Relaxed crystal structures

CoO (P1), relaxed in r2SCAN+U:
{"group": "P1", "cell": {"a": 3.003, "b": 3.004, "c": 24.794, "alpha": 90, "beta": 90.15, "gamma": 119.93}, "sites": [["Co", "1a", 0, 0, 0], ["Co", "1a", 0.0013, 0.0006, 0.7024], ["Co", "1a", 0.3204, 0.6601, 0.2018], ["Co", "1a", 0.3246, 0.6687, 0.4994], ["Co", "1a", 0.3275, 0.6702, 0.6029], ["Co", "1a", 0.3404, 0.6702, 0.9004], ["Co", "1a", 0.6566, 0.3282, 0.3009], ["Co", "1a", 0.6707, 0.3354, 0.8014], ["Co", "1a", 0.9846, 0.9921, 0.103], ["Co", "1a", 0.9928, 0.9963, 0.3999], ["O", "1a", 0.0053, 0.0027, 0.8509], ["O", "1a", 0.3204, 0.6601, 0.0513], ["O", "1a", 0.3246, 0.6623, 0.3504], ["O", "1a", 0.3359, 0.6681, 0.7518], ["O", "1a", 0.6523, 0.326, 0.1523], ["O", "1a", 0.6617, 0.3294, 0.4495], ["O", "1a", 0.6674, 0.3323, 0.6527], ["O", "1a", 0.6773, 0.3387, 0.95], ["O", "1a", 0.9885, 0.007, 0.5511], ["O", "1a", 0.9885, 0.9941, 0.2514]]}
